Relaxed crystal structures

CdS (Fm-3m), relaxed in r2SCAN+rVV10:
{"group": "Fm-3m", "cell": {"a": 5.429}, "sites": [["Cd", "4a", 0, 0, 0], ["S", "4b", 0.5, 0.5, 0.5]]}

HgCd3S4 (Pm-3m), relaxed in r2SCAN+rVV10:
{"group": "Pm-3m", "cell": {"a": 5.444}, "sites": [["Hg", "1a", 0, 0, 0], ["Cd", "3c", 0, 0.5, 0.5], ["S", "1b", 0.5, 0.5, 0.5], ["S", "3d", 0.5, 0, 0]]}

Pd5Hg3Cd5S3 (Pmmm), relaxed in r2SCAN+rVV10:
{"group": "Pmmm", "cell": {"a": 4.022, "b": 3.781, "c": 19.703}, "sites": [["Pd", "1a", 0, 0, 0], ["Hg", "1f", 0.5, 0.5, 0], ["Pd", "2s", 0.5, 0, 0.1142], ["Hg", "2r", 0, 0.5, 0.1124], ["Pd", "2q", 0, 0, 0.2168], ["Cd", "2t", 0.5, 0.5, 0.2317], ["Cd", "2q", 0, 0, 0.3617], ["S", "2t", 0.5, 0.5, 0.3658], ["S", "1c", 0, 0, 0.5], ["Cd", "1h", 0.5, 0.5, 0.5]]}

Pd12Ag6Hg14Cd15S10 (P-4m2), relaxed in r2SCAN+rVV10:
{"group": "P-4m2", "cell": {"a": 4.227, "c": 64.97}, "sites": [["Cd", "1a", 0, 0, 0], ["S", "2g", 0, 0.5, 0.0217], ["Cd", "2f", 0.5, 0.5, 0.0435], ["S", "2g", 0, 0.5, 0.9348], ["Cd", "2e", 0, 0, 0.0869], ["S", "2g", 0, 0.5, 0.1087], ["Cd", "2f", 0.5, 0.5, 0.1304], ["S", "2g", 0, 0.5, 0.8478], ["Cd", "2e", 0, 0, 0.1737], ["S", "2g", 0, 0.5, 0.1966], ["Cd", "2f", 0.5, 0.5, 0.2256], ["Cd", "2e", 0, 0, 0.2283], ["Pd", "2g", 0, 0.5, 0.2559], ["Pd", "2g", 0, 0.5, 0.7458], ["Hg", "2e", 0, 0, 0.2852], ["Hg", "2f", 0.5, 0.5, 0.2849], ["Ag", "2g", 0, 0.5, 0.3177], ["Ag", "2g", 0, 0.5, 0.6824], ["Hg", "2e", 0, 0, 0.3501], ["Hg", "2f", 0.5, 0.5, 0.3502], ["Pd", "2g", 0, 0.5, 0.3798], ["Pd", "2g", 0, 0.5, 0.6202], ["Cd", "2e", 0, 0, 0.4087], ["Hg", "2f", 0.5, 0.5, 0.4088], ["Pd", "2g", 0, 0.5, 0.4376], ["Pd", "2g", 0, 0.5, 0.5623], ["Hg", "2e", 0, 0, 0.4674], ["Hg", "2f", 0.5, 0.5, 0.4674], ["Ag", "2g", 0, 0.5, 0.4999]]}

Pd4Ag2Hg4Cd3S4 (P-4m2), relaxed in r2SCAN+rVV10:
{"group": "P-4m2", "cell": {"a": 4.201, "c": 19.541}, "sites": [["Cd", "1a", 0, 0, 0], ["S", "2g", 0, 0.5, 0.0731], ["Cd", "2f", 0.5, 0.5, 0.1449], ["S", "2g", 0, 0.5, 0.7781], ["Pd", "2e", 0, 0, 0.2853], ["Pd", "2f", 0.5, 0.5, 0.2945], ["Hg", "2g", 0, 0.5, 0.3871], ["Hg", "2g", 0, 0.5, 0.6063], ["Ag", "1d", 0, 0, 0.5], ["Ag", "1c", 0.5, 0.5, 0.5]]}

Pd4Ag2Hg8Cd4S3 (P-4m2), relaxed in r2SCAN+rVV10:
{"group": "P-4m2", "cell": {"a": 4.185, "c": 25.281}, "sites": [["S", "1a", 0, 0, 0], ["Cd", "2g", 0, 0.5, 0.0568], ["S", "2f", 0.5, 0.5, 0.114], ["Cd", "2g", 0, 0.5, 0.8268], ["Hg", "2e", 0, 0, 0.2544], ["Hg", "2f", 0.5, 0.5, 0.2625], ["Pd", "2g", 0, 0.5, 0.3378], ["Pd", "2g", 0, 0.5, 0.6625], ["Hg", "2e", 0, 0, 0.4145], ["Hg", "2f", 0.5, 0.5, 0.4152], ["Ag", "2g", 0, 0.5, 0.4994]]}

Pd14Ag4Hg16Cd15S10 (P-4m2), relaxed in r2SCAN+rVV10:
{"group": "P-4m2", "cell": {"a": 4.214, "c": 68.1}, "sites": [["Cd", "1a", 0, 0, 0], ["S", "2g", 0, 0.5, 0.0208], ["Cd", "2f", 0.5, 0.5, 0.0417], ["S", "2g", 0, 0.5, 0.9375], ["Cd", "2e", 0, 0, 0.0834], ["S", "2g", 0, 0.5, 0.1042], ["Cd", "2f", 0.5, 0.5, 0.1251], ["S", "2g", 0, 0.5, 0.8541], ["Cd", "2e", 0, 0, 0.1667], ["S", "2g", 0, 0.5, 0.1877], ["Cd", "2f", 0.5, 0.5, 0.2095], ["Hg", "2g", 0, 0.5, 0.2422], ["Hg", "2g", 0, 0.5, 0.7607], ["Pd", "2e", 0, 0, 0.2699], ["Pd", "2f", 0.5, 0.5, 0.2697], ["Cd", "2g", 0, 0.5, 0.2976], ["Hg", "2g", 0, 0.5, 0.7026], ["Pd", "2e", 0, 0, 0.3251], ["Pd", "2f", 0.5, 0.5, 0.3252], ["Hg", "2g", 0, 0.5, 0.3536], ["Hg", "2g", 0, 0.5, 0.6464], ["Ag", "2e", 0, 0, 0.3847], ["Ag", "2f", 0.5, 0.5, 0.3849], ["Hg", "2g", 0, 0.5, 0.4161], ["Hg", "2g", 0, 0.5, 0.5839], ["Pd", "2e", 0, 0, 0.4445], ["Pd", "2f", 0.5, 0.5, 0.4445], ["Cd", "2g", 0, 0.5, 0.4722], ["Hg", "2g", 0, 0.5, 0.5278], ["Pd", "1d", 0, 0, 0.5], ["Pd", "1c", 0.5, 0.5, 0.5]]}

Pd2Hg3 (I4/mmm), relaxed in r2SCAN+rVV10:
{"group": "I4/mmm", "cell": {"a": 3.047, "c": 19.68}, "sites": [["Hg", "2a", 0, 0, 0], ["Pd", "4e", 0, 0, 0.4065], ["Hg", "4e", 0, 0, 0.1886]]}

Pd3Hg4 (P4/mmm), relaxed in r2SCAN+rVV10:
{"group": "P4/mmm", "cell": {"a": 4.474, "c": 6.635}, "sites": [["Pd", "1a", 0, 0, 0], ["Pd", "1c", 0.5, 0.5, 0], ["Pd", "1b", 0, 0, 0.5], ["Hg", "4i", 0, 0.5, 0.2618]]}

Pd14Au8Hg20Cd19S14 (P-4m2), relaxed in r2SCAN+rVV10:
{"group": "P-4m2", "cell": {"a": 4.21, "c": 88.319}, "sites": [["Cd", "1a", 0, 0, 0], ["S", "2g", 0, 0.5, 0.0161], ["Cd", "2f", 0.5, 0.5, 0.0322], ["S", "2g", 0, 0.5, 0.9517], ["Cd", "2e", 0, 0, 0.0644], ["S", "2g", 0, 0.5, 0.0805], ["Cd", "2f", 0.5, 0.5, 0.0966], ["S", "2g", 0, 0.5, 0.8873], ["Cd", "2e", 0, 0, 0.1288], ["S", "2g", 0, 0.5, 0.1449], ["Cd", "2f", 0.5, 0.5, 0.161], ["S", "2g", 0, 0.5, 0.8229], ["Cd", "2e", 0, 0, 0.1931], ["S", "2g", 0, 0.5, 0.2094], ["Cd", "2f", 0.5, 0.5, 0.2262], ["Hg", "2g", 0, 0.5, 0.2514], ["Hg", "2g", 0, 0.5, 0.7508], ["Pd", "2e", 0, 0, 0.2729], ["Pd", "2f", 0.5, 0.5, 0.2728], ["Cd", "2g", 0, 0.5, 0.2939], ["Cd", "2g", 0, 0.5, 0.7063], ["Pd", "2e", 0, 0, 0.3148], ["Pd", "2f", 0.5, 0.5, 0.3149], ["Hg", "2g", 0, 0.5, 0.3367], ["Hg", "2g", 0, 0.5, 0.6634], ["Au", "2e", 0, 0, 0.3611], ["Au", "2f", 0.5, 0.5, 0.3612], ["Hg", "2g", 0, 0.5, 0.3857], ["Hg", "2g", 0, 0.5, 0.6143], ["Pd", "2e", 0, 0, 0.4075], ["Pd", "2f", 0.5, 0.5, 0.4075], ["Hg", "2g", 0, 0.5, 0.4292], ["Hg", "2g", 0, 0.5, 0.5708], ["Au", "2e", 0, 0, 0.4538], ["Au", "2f", 0.5, 0.5, 0.4537], ["Hg", "2g", 0, 0.5, 0.4782], ["Hg", "2g", 0, 0.5, 0.5218], ["Pd", "1d", 0, 0, 0.5], ["Pd", "1c", 0.5, 0.5, 0.5]]}

Ag22Cd17S8 (P-4m2), relaxed in r2SCAN+rVV10:
{"group": "P-4m2", "cell": {"a": 4.097, "c": 57.373}, "sites": [["Cd", "1a", 0, 0, 0], ["S", "2g", 0, 0.5, 0.0259], ["Cd", "2f", 0.5, 0.5, 0.0517], ["S", "2g", 0, 0.5, 0.9224], ["Cd", "2e", 0, 0, 0.1035], ["S", "2g", 0, 0.5, 0.1294], ["Cd", "2f", 0.5, 0.5, 0.1552], ["S", "2g", 0, 0.5, 0.8187], ["Cd", "2e", 0, 0, 0.2085], ["Ag", "2g", 0, 0.5, 0.2451], ["Cd", "2g", 0, 0.5, 0.7543], ["Ag", "2e", 0, 0, 0.2824], ["Ag", "2f", 0.5, 0.5, 0.2817], ["Ag", "2g", 0, 0.5, 0.318], ["Cd", "2g", 0, 0.5, 0.6813], ["Ag", "2e", 0, 0, 0.3548], ["Ag", "2f", 0.5, 0.5, 0.3545], ["Cd", "2g", 0, 0.5, 0.3907], ["Ag", "2g", 0, 0.5, 0.6086], ["Ag", "2e", 0, 0, 0.4273], ["Ag", "2f", 0.5, 0.5, 0.4274], ["Cd", "2g", 0, 0.5, 0.464], ["Ag", "2g", 0, 0.5, 0.5367], ["Ag", "1d", 0, 0, 0.5], ["Ag", "1c", 0.5, 0.5, 0.5]]}

Ag23Cd15Zn6S9 (P-4m2), relaxed in r2SCAN+rVV10:
{"group": "P-4m2", "cell": {"a": 4.01, "c": 63.525}, "sites": [["S", "1a", 0, 0, 0], ["Zn", "2g", 0, 0.5, 0.0196], ["S", "2f", 0.5, 0.5, 0.0391], ["Zn", "2g", 0, 0.5, 0.9413], ["S", "2e", 0, 0, 0.0783], ["Zn", "2g", 0, 0.5, 0.0979], ["S", "2f", 0.5, 0.5, 0.1173], ["Cd", "2g", 0, 0.5, 0.8585], ["S", "2e", 0, 0, 0.1657], ["Cd", "2g", 0, 0.5, 0.1908], ["Cd", "2e", 0, 0, 0.2255], ["Ag", "2f", 0.5, 0.5, 0.2244], ["Ag", "2g", 0, 0.5, 0.2596], ["Ag", "2g", 0, 0.5, 0.741], ["Cd", "2f", 0.5, 0.5, 0.2927], ["Ag", "2e", 0, 0, 0.294], ["Cd", "2g", 0, 0.5, 0.3293], ["Ag", "2g", 0, 0.5, 0.6719], ["Ag", "2e", 0, 0, 0.3627], ["Ag", "2f", 0.5, 0.5, 0.3627], ["Cd", "2g", 0, 0.5, 0.6037], ["Ag", "2g", 0, 0.5, 0.397], ["Cd", "2f", 0.5, 0.5, 0.4326], ["Ag", "2e", 0, 0, 0.4316], ["Ag", "2g", 0, 0.5, 0.4661], ["Ag", "2g", 0, 0.5, 0.5339], ["Cd", "1d", 0, 0, 0.5], ["Ag", "1c", 0.5, 0.5, 0.5]]}

Ag18Au4Cd16Zn11S10 (P-4m2), relaxed in r2SCAN+rVV10:
{"group": "P-4m2", "cell": {"a": 3.996, "c": 69.227}, "sites": [["Zn", "1a", 0, 0, 0], ["S", "2g", 0, 0.5, 0.0181], ["Zn", "2f", 0.5, 0.5, 0.0361], ["S", "2g", 0, 0.5, 0.9458], ["Zn", "2e", 0, 0, 0.0722], ["S", "2g", 0, 0.5, 0.0903], ["Zn", "2f", 0.5, 0.5, 0.1083], ["S", "2g", 0, 0.5, 0.8736], ["Zn", "2e", 0, 0, 0.1444], ["S", "2g", 0, 0.5, 0.1626], ["Zn", "2f", 0.5, 0.5, 0.182], ["Cd", "2g", 0, 0.5, 0.2106], ["Ag", "2g", 0, 0.5, 0.7903], ["Cd", "2e", 0, 0, 0.243], ["Ag", "2f", 0.5, 0.5, 0.2439], ["Cd", "2g", 0, 0.5, 0.7241], ["Au", "2g", 0, 0.5, 0.2766], ["Cd", "2f", 0.5, 0.5, 0.3093], ["Ag", "2e", 0, 0, 0.3084], ["Ag", "2g", 0, 0.5, 0.3398], ["Ag", "2g", 0, 0.5, 0.66], ["Cd", "2e", 0, 0, 0.3706], ["Ag", "2f", 0.5, 0.5, 0.3715], ["Cd", "2g", 0, 0.5, 0.4038], ["Au", "2g", 0, 0.5, 0.5966], ["Cd", "2f", 0.5, 0.5, 0.4362], ["Ag", "2e", 0, 0, 0.4364], ["Cd", "2g", 0, 0.5, 0.5305], ["Ag", "2g", 0, 0.5, 0.468], ["Ag", "1d", 0, 0, 0.5], ["Ag", "1c", 0.5, 0.5, 0.5]]}

Ag22Cd14Zn8S9 (P-4m2), relaxed in r2SCAN+rVV10:
{"group": "P-4m2", "cell": {"a": 3.998, "c": 62.759}, "sites": [["S", "1a", 0, 0, 0], ["Zn", "2g", 0, 0.5, 0.0199], ["S", "2f", 0.5, 0.5, 0.0398], ["Zn", "2g", 0, 0.5, 0.9403], ["S", "2e", 0, 0, 0.0796], ["Zn", "2g", 0, 0.5, 0.0995], ["S", "2f", 0.5, 0.5, 0.1194], ["Zn", "2g", 0, 0.5, 0.8607], ["S", "2e", 0, 0, 0.1592], ["Cd", "2g", 0, 0.5, 0.1849], ["Cd", "2e", 0, 0, 0.2197], ["Ag", "2f", 0.5, 0.5, 0.2192], ["Cd", "2g", 0, 0.5, 0.257], ["Ag", "2g", 0, 0.5, 0.7454], ["Ag", "2e", 0, 0, 0.2905], ["Ag", "2f", 0.5, 0.5, 0.2904], ["Cd", "2g", 0, 0.5, 0.6756], ["Ag", "2g", 0, 0.5, 0.3255], ["Cd", "2e", 0, 0, 0.3613], ["Ag", "2f", 0.5, 0.5, 0.3603], ["Ag", "2g", 0, 0.5, 0.3952], ["Ag", "2g", 0, 0.5, 0.6046], ["Cd", "2f", 0.5, 0.5, 0.4293], ["Ag", "2e", 0, 0, 0.4303], ["Cd", "2g", 0, 0.5, 0.5339], ["Ag", "2g", 0, 0.5, 0.4651], ["Ag", "1d", 0, 0, 0.5], ["Ag", "1c", 0.5, 0.5, 0.5]]}

Ag22Cd14Zn8S9 (P-4m2), relaxed in r2SCAN:
{"group": "P-4m2", "cell": {"a": 4.016, "c": 63.331}, "sites": [["S", "1a", 0, 0, 0], ["Zn", "2g", 0, 0.5, 0.0198], ["S", "2f", 0.5, 0.5, 0.0397], ["Zn", "2g", 0, 0.5, 0.9405], ["S", "2e", 0, 0, 0.0793], ["Zn", "2g", 0, 0.5, 0.0992], ["S", "2f", 0.5, 0.5, 0.119], ["Zn", "2g", 0, 0.5, 0.8612], ["S", "2e", 0, 0, 0.1586], ["Cd", "2g", 0, 0.5, 0.1842], ["Cd", "2e", 0, 0, 0.2192], ["Ag", "2f", 0.5, 0.5, 0.2186], ["Cd", "2g", 0, 0.5, 0.2566], ["Ag", "2g", 0, 0.5, 0.746], ["Ag", "2e", 0, 0, 0.29], ["Ag", "2f", 0.5, 0.5, 0.2899], ["Cd", "2g", 0, 0.5, 0.6761], ["Ag", "2g", 0, 0.5, 0.325], ["Cd", "2e", 0, 0, 0.361], ["Ag", "2f", 0.5, 0.5, 0.36], ["Ag", "2g", 0, 0.5, 0.3949], ["Ag", "2g", 0, 0.5, 0.6049], ["Cd", "2f", 0.5, 0.5, 0.429], ["Ag", "2e", 0, 0, 0.4301], ["Cd", "2g", 0, 0.5, 0.5339], ["Ag", "2g", 0, 0.5, 0.465], ["Ag", "1d", 0, 0, 0.5], ["Ag", "1c", 0.5, 0.5, 0.5]]}

Ag22Cd14Zn8S9 (Amm2), relaxed in r2SCAN+rVV10:
{"group": "Amm2", "cell": {"a": 4.032, "b": 4.019, "c": 122.04}, "sites": [["S", "2a", 0, 0, 0], ["Zn", "2a", 0, 0, 0.5103], ["S", "2b", 0.5, 0, 0.5204], ["Zn", "2b", 0.5, 0, 0.0305], ["S", "2a", 0, 0, 0.0406], ["Zn", "2a", 0, 0, 0.5508], ["S", "2b", 0.5, 0, 0.5608], ["Zn", "2b", 0.5, 0, 0.071], ["S", "2a", 0, 0, 0.0811], ["Zn", "2a", 0, 0, 0.5913], ["S", "2b", 0.5, 0, 0.6014], ["Zn", "2b", 0.5, 0, 0.1115], ["S", "2a", 0, 0, 0.1216], ["Zn", "2a", 0, 0, 0.6318], ["S", "2b", 0.5, 0, 0.6418], ["Zn", "2b", 0.5, 0, 0.1519], ["S", "2a", 0, 0, 0.1622], ["Cd", "2a", 0, 0, 0.6768], ["Ag", "2b", 0.5, 0, 0.1805], ["Cd", "2b", 0.5, 0, 0.6966], ["Ag", "2a", 0, 0, 0.1976], ["Cd", "2b", 0.5, 0, 0.2155], ["Ag", "2a", 0, 0, 0.715], ["Ag", "2a", 0, 0, 0.2328], ["Ag", "2b", 0.5, 0, 0.7329], ["Cd", "2a", 0, 0, 0.7501], ["Ag", "2b", 0.5, 0, 0.2507], ["Cd", "2b", 0.5, 0, 0.7687], ["Ag", "2a", 0, 0, 0.2687], ["Cd", "2b", 0.5, 0, 0.2872], ["Ag", "2a", 0, 0, 0.7867], ["Ag", "2a", 0, 0, 0.3045], ["Ag", "2b", 0.5, 0, 0.8044], ["Cd", "2a", 0, 0, 0.8218], ["Ag", "2b", 0.5, 0, 0.3223], ["Cd", "2b", 0.5, 0, 0.8406], ["Ag", "2a", 0, 0, 0.34], ["Ag", "2a", 0, 0, 0.8578], ["Ag", "2b", 0.5, 0, 0.3579], ["Cd", "2a", 0, 0, 0.3751], ["Ag", "2b", 0.5, 0, 0.8756], ["Cd", "2a", 0, 0, 0.8937], ["Ag", "2b", 0.5, 0, 0.3936], ["Cd", "2b", 0.5, 0, 0.9123], ["Ag", "2a", 0, 0, 0.4117], ["Ag", "2a", 0, 0, 0.9296], ["Ag", "2b", 0.5, 0, 0.4295], ["Cd", "2a", 0, 0, 0.4468], ["Ag", "2b", 0.5, 0, 0.9475], ["Cd", "2a", 0, 0, 0.9649], ["Ag", "2b", 0.5, 0, 0.4661], ["Cd", "2b", 0.5, 0, 0.9854], ["Ag", "2a", 0, 0, 0.4821]]}
